Relaxed structures from a DFT study of Re at the coincidence interface of Mo(110) with Ru(0001)

They can include metastable forms and reference structures, such as a clean host or a free molecule. Learned potentials proposed many of the starting structures, and made any amorphous part.

A periodic cell (Mo89ReRu64), relaxed in r2SCAN with the first 31 atoms held:
154
Lattice="-5.4571 -7.7175 0 11.8238 -2.5725 0 -0.0549 -0.0776 21.9907" pbc="T T T"
Ru -0.762 -8.306 18.39
Ru -5.352 -7.652 18.4
Ru 6.519 -7.525 18.443
Ru 1.784 -7.045 18.424
Ru 4.373 -6.079 18.427
Ru -0.421 -5.485 18.424
Ru 6.842 -4.699 18.4
Ru 9.372 -3.754 18.443
Ru 4.514 -3.25 18.439
Ru -0.374 -2.723 18.427
Ru 2.247 -1.646 18.439
Ru 4.053 -8.742 18.524
Ru -2.884 -6.584 18.488
Ru 9.046 -6.485 18.524
Ru 7.026 -2.016 18.488
Ru 2.083 -4.283 18.559
Mo -3.232 -7.916 20.695
Mo 2.267 -7.928 20.73
Mo 4.991 -7.882 20.741
Mo 7.729 -7.918 20.704
Mo -0.415 -7.815 20.73
Mo 1.317 -5.367 20.724
Mo 6.768 -5.431 20.709
Mo -1.415 -5.324 20.73
Mo 4.039 -5.251 20.724
Mo 9.545 -5.314 20.741
Mo 0.518 -2.761 20.724
Mo 5.887 -2.788 20.695
Mo 11.262 -2.821 20.709
Mo 3.181 -2.73 20.727
Mo 8.598 -2.744 20.704
Mo 1.399 -9.117 0.948
Mo -2.244 -6.542 0.948
Mo 4.122 -9.123 0.958
Mo 6.851 -9.125 0.951
Mo 0.495 -6.536 0.979
Mo 3.214 -6.536 0.965
Mo 5.943 -6.55 0.964
Mo 8.668 -6.548 0.957
Mo -0.414 -3.97 0.965
Mo 2.312 -3.963 0.97
Mo 5.04 -3.967 0.951
Mo 7.756 -3.978 0.953
Mo 10.488 -3.975 0.963
Mo 1.4 -1.392 0.953
Mo 4.133 -1.387 0.952
Mo -3.145 -7.831 3.184
Mo -0.416 -7.825 3.181
Mo 2.312 -7.83 3.183
Mo 5.037 -7.83 3.183
Mo 7.766 -7.832 3.18
Mo -1.328 -5.255 3.18
Mo 1.404 -5.254 3.189
Mo 4.133 -5.254 3.185
Mo 6.854 -5.259 3.174
Mo 9.587 -5.259 3.185
Mo 0.495 -2.68 3.184
Mo 3.223 -2.68 3.183
Mo 5.946 -2.683 3.184
Mo 8.673 -2.686 3.179
Mo 11.403 -2.688 3.174
Mo 1.404 -9.114 5.409
Mo 4.135 -9.116 5.406
Mo 6.862 -9.118 5.409
Mo -2.235 -6.54 5.41
Mo 0.497 -6.54 5.411
Mo 3.227 -6.539 5.416
Mo 5.953 -6.545 5.413
Mo 8.681 -6.539 5.399
Mo -0.409 -3.967 5.413
Mo 2.319 -3.965 5.418
Mo 5.044 -3.969 5.411
Mo 7.767 -3.969 5.407
Mo 10.497 -3.975 5.406
Mo 1.402 -1.395 5.411
Mo 4.134 -1.392 5.42
Mo -3.14 -7.83 7.646
Mo -0.409 -7.82 7.618
Mo 2.328 -7.826 7.634
Mo 5.044 -7.831 7.625
Mo 7.78 -7.836 7.633
Mo 4.142 -5.253 7.648
Mo 6.864 -5.265 7.632
Mo 9.593 -5.258 7.619
Mo -1.323 -5.248 7.633
Mo 1.416 -5.247 7.634
Mo 0.501 -2.679 7.647
Mo 3.231 -2.673 7.647
Mo 5.954 -2.681 7.643
Mo 8.679 -2.682 7.628
Mo 11.407 -2.685 7.638
Re 6.867 -9.142 9.814
Mo 0.482 -6.576 9.825
Mo 7.758 -3.978 9.839
Mo 1.433 -9.162 9.867
Mo 4.153 -9.076 9.867
Mo 5.993 -6.655 9.858
Mo -2.293 -6.539 9.869
Mo 3.241 -6.476 9.876
Mo 8.722 -6.512 9.858
Mo 2.319 -3.974 9.892
Mo 5.025 -3.981 9.882
Mo 10.412 -3.972 9.86
Mo -0.358 -3.945 9.871
Mo 1.4 -1.421 9.891
Mo 4.203 -1.303 9.854
Ru 8.068 -7.759 12.015
Ru 1.149 -5.587 12.04
Ru 8.625 -2.361 12.029
Ru 5.673 -8.883 12.137
Ru 0.808 -8.309 12.146
Ru -3.905 -7.813 12.088
Ru -1.29 -6.821 12.14
Ru 3.637 -4.584 12.138
Ru 6.171 -3.363 12.104
Ru 1.267 -2.917 12.135
Ru 3.732 -1.929 12.149
Ru 3.363 -7.357 12.164
Ru 5.84 -5.994 12.181
Ru 8.374 -5.006 12.154
Ru -1.248 -4.081 12.16
Ru -0.811 -1.305 12.203
Ru -0.744 -8.271 14.229
Ru 6.553 -7.545 14.237
Ru 1.788 -7.069 14.231
Ru -2.942 -6.586 14.237
Ru -0.457 -5.483 14.229
Ru 9.332 -3.721 14.245
Ru 7.04 -2.065 14.243
Ru 2.202 -1.621 14.249
Ru 6.375 -10.26 14.257
Ru 4.066 -8.743 14.28
Ru 9.033 -6.471 14.279
Ru 4.285 -6.005 14.256
Ru 6.832 -4.799 14.254
Ru 2.045 -4.333 14.269
Ru 4.541 -3.273 14.251
Ru -0.277 -2.775 14.262
Ru 5.645 -8.838 16.34
Ru 0.866 -8.361 16.329
Ru -3.833 -7.88 16.301
Ru 8.135 -7.755 16.316
Ru -1.362 -6.785 16.329
Ru 5.911 -6.091 16.339
Ru 1.139 -5.611 16.294
Ru 8.419 -5.015 16.342
Ru 3.623 -4.561 16.337
Ru -1.185 -4.073 16.349
Ru 10.921 -3.844 16.342
Ru 6.116 -3.34 16.3
Ru 1.304 -2.921 16.338
Ru 8.61 -2.301 16.32
Ru 3.803 -1.842 16.308
Ru 3.364 -7.289 16.351

A periodic cell (Mo89ReRu64), relaxed in r2SCAN with the first 31 atoms held:
154
Lattice="-5.4571 -7.7175 0 11.8238 -2.5725 0 -0.0549 -0.0776 21.9907" pbc="T T T"
Ru -0.762 -8.306 18.39
Ru -5.352 -7.652 18.4
Ru 6.519 -7.525 18.443
Ru 1.784 -7.045 18.424
Ru 4.373 -6.079 18.427
Ru -0.421 -5.485 18.424
Ru 6.842 -4.699 18.4
Ru 9.372 -3.754 18.443
Ru 4.514 -3.25 18.439
Ru -0.374 -2.723 18.427
Ru 2.247 -1.646 18.439
Ru 4.053 -8.742 18.524
Ru -2.884 -6.584 18.488
Ru 9.046 -6.485 18.524
Ru 7.026 -2.016 18.488
Ru 2.083 -4.283 18.559
Mo -3.232 -7.916 20.695
Mo 2.267 -7.928 20.73
Mo 4.991 -7.882 20.741
Mo 7.729 -7.918 20.704
Mo -0.415 -7.815 20.73
Mo 1.317 -5.367 20.724
Mo 6.768 -5.431 20.709
Mo -1.415 -5.324 20.73
Mo 4.039 -5.251 20.724
Mo 9.545 -5.314 20.741
Mo 0.518 -2.761 20.724
Mo 5.887 -2.788 20.695
Mo 11.262 -2.821 20.709
Mo 3.181 -2.73 20.727
Mo 8.598 -2.744 20.704
Mo 1.396 -9.119 0.95
Mo -2.248 -6.544 0.95
Mo 4.119 -9.126 0.957
Mo 6.847 -9.127 0.952
Mo 5.939 -6.552 0.964
Mo 0.49 -6.538 0.979
Mo 3.211 -6.538 0.965
Mo 8.663 -6.55 0.957
Mo -0.418 -3.972 0.964
Mo 2.308 -3.965 0.969
Mo 5.036 -3.97 0.952
Mo 7.753 -3.981 0.952
Mo 10.484 -3.977 0.964
Mo 1.395 -1.393 0.953
Mo 4.129 -1.389 0.951
Mo -3.153 -7.834 3.183
Mo -0.423 -7.829 3.182
Mo 2.306 -7.834 3.181
Mo 5.03 -7.833 3.184
Mo 7.758 -7.836 3.181
Mo -1.337 -5.258 3.18
Mo 1.396 -5.258 3.187
Mo 4.125 -5.257 3.184
Mo 6.848 -5.263 3.176
Mo 9.581 -5.263 3.184
Mo 0.487 -2.683 3.185
Mo 3.216 -2.683 3.182
Mo 5.94 -2.687 3.183
Mo 8.668 -2.691 3.181
Mo 11.396 -2.692 3.176
Mo 1.394 -9.121 5.407
Mo 4.123 -9.121 5.405
Mo 6.851 -9.124 5.408
Mo -2.244 -6.547 5.407
Mo 0.485 -6.547 5.405
Mo 3.212 -6.542 5.416
Mo 5.938 -6.548 5.413
Mo 8.669 -6.548 5.405
Mo -0.418 -3.974 5.416
Mo 2.307 -3.97 5.419
Mo 5.031 -3.973 5.413
Mo 7.757 -3.976 5.408
Mo 10.49 -3.98 5.413
Mo 1.396 -1.402 5.412
Mo 4.127 -1.396 5.413
Mo -3.152 -7.838 7.643
Mo -0.422 -7.83 7.615
Mo 2.311 -7.832 7.632
Mo 5.027 -7.837 7.624
Mo 7.764 -7.841 7.627
Mo -1.334 -5.256 7.633
Mo 1.403 -5.25 7.642
Mo 4.126 -5.259 7.648
Mo 6.848 -5.271 7.633
Mo 9.579 -5.268 7.622
Mo 0.488 -2.686 7.649
Mo 5.94 -2.688 7.643
Mo 8.665 -2.69 7.627
Mo 11.393 -2.697 7.635
Mo 3.216 -2.685 7.657
Mo 6.846 -9.147 9.841
Mo 0.463 -6.582 9.821
Mo 7.74 -3.989 9.841
Mo 1.418 -9.172 9.866
Mo 4.131 -9.085 9.863
Mo 5.961 -6.654 9.854
Mo -2.296 -6.545 9.866
Mo 3.212 -6.478 9.877
Mo 8.698 -6.526 9.862
Mo -0.36 -3.953 9.874
Re 2.303 -3.981 9.864
Mo 5.004 -3.986 9.885
Mo 10.387 -3.998 9.856
Mo 1.401 -1.434 9.89
Mo 4.186 -1.312 9.859
Ru 8.077 -7.762 12.03
Ru 1.158 -5.588 12.03
Ru 8.628 -2.362 12.03
Ru 0.815 -8.305 12.144
Ru -3.877 -7.831 12.107
Ru -1.288 -6.816 12.144
Ru 3.63 -4.575 12.116
Ru 6.175 -3.363 12.103
Ru 1.288 -2.921 12.115
Ru 5.665 -8.87 12.155
Ru 3.385 -7.354 12.162
Ru 5.855 -5.994 12.184
Ru 8.382 -5.007 12.156
Ru -1.251 -4.073 12.156
Ru 3.752 -1.912 12.168
Ru -0.792 -1.29 12.186
Ru -0.735 -8.267 14.231
Ru 6.558 -7.54 14.243
Ru 1.795 -7.066 14.225
Ru -2.935 -6.582 14.243
Ru -0.448 -5.478 14.224
Ru 9.341 -3.72 14.243
Ru 7.044 -2.063 14.243
Ru 6.382 -10.258 14.259
Ru 4.068 -8.742 14.286
Ru 9.039 -6.469 14.284
Ru 4.291 -5.996 14.251
Ru 6.837 -4.794 14.257
Ru 2.048 -4.331 14.27
Ru 4.545 -3.278 14.25
Ru -0.269 -2.77 14.251
Ru 2.203 -1.624 14.251
Ru 5.647 -8.837 16.342
Ru 0.871 -8.358 16.328
Ru -3.829 -7.88 16.303
Ru 8.138 -7.753 16.32
Ru 3.367 -7.286 16.35
Ru -1.357 -6.782 16.328
Ru 5.912 -6.088 16.339
Ru 1.142 -5.61 16.293
Ru 8.423 -5.013 16.342
Ru 3.624 -4.56 16.337
Ru -1.18 -4.071 16.349
Ru 6.118 -3.338 16.3
Ru 1.306 -2.921 16.336
Ru 8.613 -2.302 16.321
Ru 3.807 -1.841 16.308
Ru -0.899 -1.272 16.339

A periodic cell (Mo89ReRu64), relaxed in r2SCAN with the first 31 atoms held:
154
Lattice="-5.4571 -7.7175 0 11.8238 -2.5725 0 -0.0549 -0.0776 21.9907" pbc="T T T"
Ru -0.762 -8.306 18.39
Ru -5.352 -7.652 18.4
Ru 6.519 -7.525 18.443
Ru 1.784 -7.045 18.424
Ru 4.373 -6.079 18.427
Ru -0.421 -5.485 18.424
Ru 6.842 -4.699 18.4
Ru 9.372 -3.754 18.443
Ru 4.514 -3.25 18.439
Ru -0.374 -2.723 18.427
Ru 2.247 -1.646 18.439
Ru 4.053 -8.742 18.524
Ru -2.884 -6.584 18.488
Ru 9.046 -6.485 18.524
Ru 7.026 -2.016 18.488
Ru 2.083 -4.283 18.559
Mo -3.232 -7.916 20.695
Mo 2.267 -7.928 20.73
Mo 4.991 -7.882 20.741
Mo 7.729 -7.918 20.704
Mo -0.415 -7.815 20.73
Mo 1.317 -5.367 20.724
Mo 6.768 -5.431 20.709
Mo -1.415 -5.324 20.73
Mo 4.039 -5.251 20.724
Mo 9.545 -5.314 20.741
Mo 0.518 -2.761 20.724
Mo 5.887 -2.788 20.695
Mo 11.262 -2.821 20.709
Mo 3.181 -2.73 20.727
Mo 8.598 -2.744 20.704
Mo 1.402 -9.116 0.948
Mo -2.241 -6.541 0.948
Mo 4.125 -9.122 0.958
Mo 6.854 -9.124 0.951
Mo 0.497 -6.535 0.979
Mo 3.216 -6.535 0.965
Mo 5.946 -6.548 0.965
Mo 8.67 -6.547 0.957
Mo -0.411 -3.969 0.964
Mo 2.315 -3.962 0.97
Mo 5.043 -3.966 0.951
Mo 7.759 -3.977 0.952
Mo 10.491 -3.974 0.964
Mo 1.402 -1.39 0.953
Mo 4.136 -1.386 0.951
Mo -3.139 -7.829 3.183
Mo -0.411 -7.823 3.181
Mo 2.317 -7.827 3.184
Mo 5.042 -7.828 3.182
Mo 7.771 -7.831 3.179
Mo -1.323 -5.253 3.182
Mo 1.409 -5.252 3.188
Mo 4.138 -5.251 3.185
Mo 6.86 -5.257 3.175
Mo 9.593 -5.257 3.182
Mo 0.5 -2.678 3.183
Mo 3.23 -2.678 3.183
Mo 5.952 -2.681 3.184
Mo 8.679 -2.684 3.179
Mo 11.409 -2.686 3.176
Mo 1.412 -9.11 5.409
Mo 4.141 -9.111 5.404
Mo 6.868 -9.117 5.405
Mo -2.227 -6.538 5.41
Mo 0.502 -6.535 5.413
Mo 3.234 -6.535 5.415
Mo 5.96 -6.543 5.413
Mo 8.688 -6.539 5.403
Mo -0.402 -3.963 5.414
Mo 2.327 -3.962 5.419
Mo 5.054 -3.968 5.413
Mo 7.777 -3.967 5.407
Mo 10.508 -3.968 5.406
Mo 1.413 -1.392 5.409
Mo 4.144 -1.39 5.419
Mo -3.13 -7.825 7.646
Mo -0.401 -7.817 7.619
Mo 2.335 -7.82 7.634
Mo 5.054 -7.826 7.629
Mo 7.791 -7.83 7.632
Mo 4.153 -5.251 7.65
Mo 6.878 -5.262 7.632
Mo 9.602 -5.255 7.612
Mo -1.314 -5.242 7.637
Mo 1.425 -5.243 7.635
Mo 0.511 -2.676 7.646
Mo 3.243 -2.67 7.646
Mo 5.966 -2.678 7.644
Mo 8.689 -2.678 7.629
Mo 11.413 -2.686 7.633
Mo 6.867 -9.143 9.839
Mo 0.488 -6.574 9.825
Re 8.737 -6.504 9.834
Mo 7.765 -3.977 9.837
Mo 1.441 -9.154 9.865
Mo 4.156 -9.07 9.865
Mo 6.028 -6.636 9.863
Mo -2.281 -6.516 9.875
Mo 3.25 -6.473 9.88
Mo 2.331 -3.969 9.892
Mo 5.037 -3.987 9.879
Mo 10.405 -4.004 9.854
Mo -0.347 -3.945 9.866
Mo 1.418 -1.417 9.886
Mo 4.214 -1.302 9.857
Ru 8.065 -7.753 12.006
Ru 1.15 -5.589 12.04
Ru 8.624 -2.362 12.029
Ru 0.806 -8.313 12.147
Ru -3.887 -7.833 12.115
Ru -1.291 -6.824 12.146
Ru 8.361 -5.026 12.133
Ru 3.632 -4.584 12.142
Ru -1.266 -4.085 12.14
Ru 6.169 -3.366 12.102
Ru 1.264 -2.914 12.131
Ru 3.728 -1.93 12.149
Ru 5.661 -8.874 12.157
Ru 3.357 -7.362 12.167
Ru 5.822 -6.004 12.192
Ru -0.805 -1.286 12.189
Ru -0.745 -8.273 14.232
Ru 6.554 -7.544 14.241
Ru 1.782 -7.07 14.232
Ru -2.944 -6.582 14.238
Ru -0.458 -5.477 14.224
Ru 6.83 -4.8 14.249
Ru 9.328 -3.727 14.235
Ru 7.038 -2.066 14.242
Ru 6.375 -10.261 14.262
Ru 4.063 -8.746 14.284
Ru 9.032 -6.47 14.283
Ru 4.277 -6.005 14.264
Ru 2.041 -4.332 14.268
Ru 4.539 -3.275 14.251
Ru -0.285 -2.775 14.251
Ru 2.2 -1.624 14.252
Ru 5.644 -8.838 16.342
Ru 0.865 -8.362 16.329
Ru -3.832 -7.88 16.304
Ru 8.135 -7.754 16.319
Ru -1.362 -6.784 16.328
Ru 5.909 -6.09 16.34
Ru 1.135 -5.61 16.294
Ru 8.418 -5.015 16.341
Ru 3.62 -4.56 16.338
Ru -1.185 -4.072 16.348
Ru 10.918 -3.845 16.34
Ru 6.116 -3.342 16.299
Ru 1.299 -2.921 16.336
Ru 8.609 -2.305 16.318
Ru 3.802 -1.843 16.308
Ru 3.362 -7.29 16.351

A periodic cell (Mo89ReRu64), relaxed in r2SCAN with the first 31 atoms held:
154
Lattice="-5.4571 -7.7175 0 11.8238 -2.5725 0 -0.0549 -0.0776 21.9907" pbc="T T T"
Ru -0.762 -8.306 18.39
Ru -5.352 -7.652 18.4
Ru 6.519 -7.525 18.443
Ru 1.784 -7.045 18.424
Ru 4.373 -6.079 18.427
Ru -0.421 -5.485 18.424
Ru 6.842 -4.699 18.4
Ru 9.372 -3.754 18.443
Ru 4.514 -3.25 18.439
Ru -0.374 -2.723 18.427
Ru 2.247 -1.646 18.439
Ru 4.053 -8.742 18.524
Ru -2.884 -6.584 18.488
Ru 9.046 -6.485 18.524
Ru 7.026 -2.016 18.488
Ru 2.083 -4.283 18.559
Mo -3.232 -7.916 20.695
Mo 2.267 -7.928 20.73
Mo 4.991 -7.882 20.741
Mo 7.729 -7.918 20.704
Mo -0.415 -7.815 20.73
Mo 1.317 -5.367 20.724
Mo 6.768 -5.431 20.709
Mo -1.415 -5.324 20.73
Mo 4.039 -5.251 20.724
Mo 9.545 -5.314 20.741
Mo 0.518 -2.761 20.724
Mo 5.887 -2.788 20.695
Mo 11.262 -2.821 20.709
Mo 3.181 -2.73 20.727
Mo 8.598 -2.744 20.704
Mo 1.392 -9.125 0.948
Mo -2.252 -6.549 0.948
Mo 4.115 -9.131 0.958
Mo 6.843 -9.133 0.952
Mo 5.936 -6.557 0.964
Mo 8.66 -6.556 0.957
Mo 0.487 -6.544 0.978
Mo 3.207 -6.543 0.965
Mo -0.422 -3.977 0.964
Mo 2.304 -3.97 0.969
Mo 5.033 -3.975 0.952
Mo 7.749 -3.986 0.952
Mo 10.48 -3.983 0.964
Mo 1.392 -1.399 0.953
Mo 4.126 -1.395 0.951
Mo -3.16 -7.844 3.183
Mo -0.43 -7.84 3.179
Mo 2.298 -7.844 3.182
Mo 5.023 -7.844 3.184
Mo 7.751 -7.847 3.181
Mo -1.344 -5.269 3.181
Mo 1.389 -5.268 3.186
Mo 4.119 -5.268 3.183
Mo 6.842 -5.275 3.176
Mo 9.573 -5.273 3.184
Mo 0.479 -2.693 3.184
Mo 3.209 -2.694 3.183
Mo 5.933 -2.698 3.182
Mo 8.66 -2.701 3.181
Mo 11.388 -2.702 3.176
Mo 1.383 -9.136 5.407
Mo 4.111 -9.135 5.408
Mo 6.839 -9.139 5.41
Mo -2.254 -6.563 5.406
Mo 0.475 -6.561 5.407
Mo 3.202 -6.557 5.416
Mo 5.928 -6.565 5.413
Mo 8.661 -6.565 5.407
Mo -0.428 -3.989 5.416
Mo 2.298 -3.983 5.412
Mo 5.024 -3.991 5.409
Mo 7.748 -3.992 5.409
Mo 10.478 -3.995 5.413
Mo 1.382 -1.416 5.409
Mo 4.113 -1.417 5.412
Mo -3.167 -7.858 7.643
Mo -0.437 -7.852 7.607
Mo 2.292 -7.852 7.634
Mo 5.01 -7.854 7.626
Mo 7.751 -7.861 7.628
Mo -1.347 -5.28 7.635
Mo 1.386 -5.275 7.637
Mo 4.109 -5.278 7.649
Mo 6.837 -5.293 7.634
Mo 9.568 -5.29 7.624
Mo 3.206 -2.7 7.646
Mo 5.928 -2.71 7.643
Mo 8.651 -2.71 7.629
Mo 11.376 -2.716 7.636
Mo 0.476 -2.709 7.65
Mo 6.827 -9.17 9.845
Re 0.44 -6.614 9.795
Mo 7.726 -4.015 9.844
Mo 1.408 -9.196 9.861
Mo 4.115 -9.1 9.863
Mo 5.941 -6.675 9.857
Mo -2.315 -6.564 9.861
Mo 3.166 -6.514 9.881
Mo 8.689 -6.546 9.863
Mo -0.377 -4.01 9.878
Mo 2.291 -3.998 9.888
Mo 4.999 -4.016 9.879
Mo 10.374 -4.025 9.859
Mo 1.376 -1.448 9.884
Mo 4.185 -1.315 9.852
Ru 8.08 -7.761 12.031
Ru 1.157 -5.591 12.021
Ru 8.627 -2.359 12.032
Ru 0.824 -8.278 12.123
Ru -3.868 -7.837 12.107
Ru -1.266 -6.799 12.124
Ru 3.65 -4.582 12.135
Ru 6.167 -3.356 12.103
Ru 1.274 -2.905 12.134
Ru 5.666 -8.861 12.16
Ru 3.407 -7.342 12.172
Ru 5.868 -5.988 12.185
Ru 8.391 -5.003 12.162
Ru -1.248 -4.047 12.165
Ru 3.745 -1.92 12.153
Ru -0.792 -1.276 12.186
Ru -0.73 -8.26 14.216
Ru 6.563 -7.537 14.247
Ru 1.803 -7.064 14.224
Ru -2.93 -6.58 14.239
Ru -0.449 -5.47 14.223
Ru 9.342 -3.714 14.247
Ru 7.043 -2.057 14.238
Ru 6.386 -10.253 14.261
Ru 4.069 -8.741 14.289
Ru 9.04 -6.467 14.287
Ru 4.3 -5.993 14.258
Ru 6.841 -4.788 14.258
Ru 2.05 -4.327 14.264
Ru 4.548 -3.267 14.251
Ru -0.269 -2.761 14.258
Ru 2.213 -1.618 14.252
Ru 5.649 -8.835 16.343
Ru 0.871 -8.355 16.326
Ru -3.826 -7.877 16.303
Ru 8.142 -7.753 16.322
Ru -1.354 -6.78 16.325
Ru 5.916 -6.085 16.34
Ru 1.144 -5.608 16.289
Ru 8.425 -5.01 16.343
Ru 3.626 -4.556 16.336
Ru -1.177 -4.069 16.35
Ru 10.926 -3.84 16.34
Ru 6.119 -3.334 16.3
Ru 1.309 -2.918 16.336
Ru 8.612 -2.298 16.322
Ru 3.81 -1.836 16.308
Ru 3.368 -7.283 16.351

A periodic cell (Mo89ReRu64), relaxed in r2SCAN with the first 31 atoms held:
154
Lattice="-5.4571 -7.7175 0 11.8238 -2.5725 0 -0.0549 -0.0776 21.9907" pbc="T T T"
Ru -0.762 -8.306 18.39
Ru -5.352 -7.652 18.4
Ru 6.519 -7.525 18.443
Ru 1.784 -7.045 18.424
Ru 4.373 -6.079 18.427
Ru -0.421 -5.485 18.424
Ru 6.842 -4.699 18.4
Ru 9.372 -3.754 18.443
Ru 4.514 -3.25 18.439
Ru -0.374 -2.723 18.427
Ru 2.247 -1.646 18.439
Ru 4.053 -8.742 18.524
Ru -2.884 -6.584 18.488
Ru 9.046 -6.485 18.524
Ru 7.026 -2.016 18.488
Ru 2.083 -4.283 18.559
Mo -3.232 -7.916 20.695
Mo 2.267 -7.928 20.73
Mo 4.991 -7.882 20.741
Mo 7.729 -7.918 20.704
Mo -0.415 -7.815 20.73
Mo 1.317 -5.367 20.724
Mo 6.768 -5.431 20.709
Mo -1.415 -5.324 20.73
Mo 4.039 -5.251 20.724
Mo 9.545 -5.314 20.741
Mo 0.518 -2.761 20.724
Mo 5.887 -2.788 20.695
Mo 11.262 -2.821 20.709
Mo 3.181 -2.73 20.727
Mo 8.598 -2.744 20.704
Mo 1.393 -9.118 0.948
Mo -2.25 -6.543 0.947
Mo 4.116 -9.124 0.957
Mo 6.845 -9.126 0.952
Mo 5.937 -6.55 0.964
Mo 0.488 -6.537 0.979
Mo 3.209 -6.537 0.964
Mo 8.662 -6.549 0.958
Mo -0.42 -3.971 0.963
Mo 2.305 -3.963 0.971
Mo 5.035 -3.968 0.951
Mo 7.75 -3.979 0.952
Mo 10.482 -3.976 0.965
Mo 1.393 -1.392 0.952
Mo 4.128 -1.388 0.952
Mo -3.156 -7.833 3.183
Mo -0.427 -7.826 3.18
Mo 2.301 -7.831 3.183
Mo 5.026 -7.831 3.184
Mo 7.755 -7.834 3.18
Mo -1.34 -5.256 3.181
Mo 1.393 -5.255 3.186
Mo 4.122 -5.255 3.185
Mo 6.844 -5.261 3.176
Mo 9.575 -5.26 3.182
Mo 0.483 -2.681 3.187
Mo 3.213 -2.682 3.18
Mo 5.935 -2.684 3.184
Mo 8.662 -2.688 3.181
Mo 11.391 -2.689 3.173
Mo 1.386 -9.115 5.409
Mo 4.117 -9.117 5.405
Mo 6.847 -9.122 5.409
Mo -2.251 -6.544 5.408
Mo 0.478 -6.539 5.411
Mo 3.209 -6.539 5.415
Mo 5.935 -6.547 5.412
Mo 8.666 -6.545 5.406
Mo -0.424 -3.966 5.408
Mo 2.303 -3.967 5.417
Mo 5.028 -3.971 5.411
Mo 7.751 -3.972 5.408
Mo 10.481 -3.975 5.411
Mo 1.386 -1.4 5.404
Mo 4.117 -1.394 5.42
Mo -3.162 -7.831 7.646
Mo -0.429 -7.825 7.615
Mo 2.3 -7.826 7.633
Mo 5.022 -7.835 7.624
Mo 7.755 -7.835 7.626
Mo -1.346 -5.256 7.641
Mo 4.12 -5.255 7.647
Mo 6.845 -5.268 7.633
Mo 9.572 -5.263 7.621
Mo 1.393 -5.248 7.634
Mo 0.481 -2.683 7.647
Mo 3.213 -2.675 7.647
Mo 5.931 -2.683 7.646
Mo 8.656 -2.684 7.627
Mo 11.384 -2.691 7.633
Mo 6.852 -9.139 9.842
Mo 0.444 -6.572 9.827
Re -2.311 -6.534 9.824
Mo 7.731 -3.983 9.841
Mo 1.405 -9.17 9.864
Mo 4.116 -9.074 9.86
Mo 5.953 -6.648 9.853
Mo 3.205 -6.484 9.874
Mo 8.706 -6.521 9.866
Mo -0.38 -3.954 9.876
Mo 2.297 -3.975 9.892
Mo 5.007 -3.989 9.884
Mo 10.383 -3.984 9.855
Mo 1.385 -1.423 9.881
Mo 4.168 -1.288 9.86
Ru 8.1 -7.782 12.012
Ru 1.163 -5.595 12.034
Ru 8.632 -2.367 12.028
Ru 5.665 -8.871 12.147
Ru 0.816 -8.302 12.142
Ru -3.865 -7.84 12.103
Ru -1.296 -6.812 12.126
Ru 3.648 -4.591 12.135
Ru 6.176 -3.367 12.107
Ru 1.275 -2.913 12.135
Ru 3.389 -7.351 12.167
Ru 5.86 -6.002 12.186
Ru 8.387 -5.009 12.154
Ru -1.241 -4.069 12.174
Ru 3.752 -1.934 12.155
Ru -0.793 -1.297 12.187
Ru -0.733 -8.266 14.222
Ru 6.567 -7.545 14.237
Ru 1.799 -7.07 14.228
Ru -2.93 -6.586 14.244
Ru -0.448 -5.485 14.225
Ru 9.342 -3.721 14.244
Ru 7.045 -2.064 14.241
Ru 2.211 -1.624 14.25
Ru 6.386 -10.26 14.252
Ru 4.071 -8.745 14.285
Ru 9.038 -6.471 14.285
Ru 4.298 -6.002 14.259
Ru 6.84 -4.797 14.258
Ru 2.05 -4.333 14.267
Ru 4.549 -3.277 14.254
Ru -0.27 -2.772 14.259
Ru 5.65 -8.839 16.341
Ru 0.87 -8.36 16.328
Ru -3.828 -7.88 16.302
Ru 8.14 -7.757 16.319
Ru 3.369 -7.289 16.35
Ru -1.356 -6.784 16.329
Ru 5.917 -6.091 16.34
Ru 1.143 -5.612 16.291
Ru 8.425 -5.014 16.343
Ru 3.626 -4.561 16.337
Ru -1.178 -4.074 16.35
Ru 6.12 -3.339 16.302
Ru 1.308 -2.921 16.337
Ru 8.614 -2.302 16.32
Ru 3.809 -1.842 16.307
Ru -0.898 -1.271 16.339
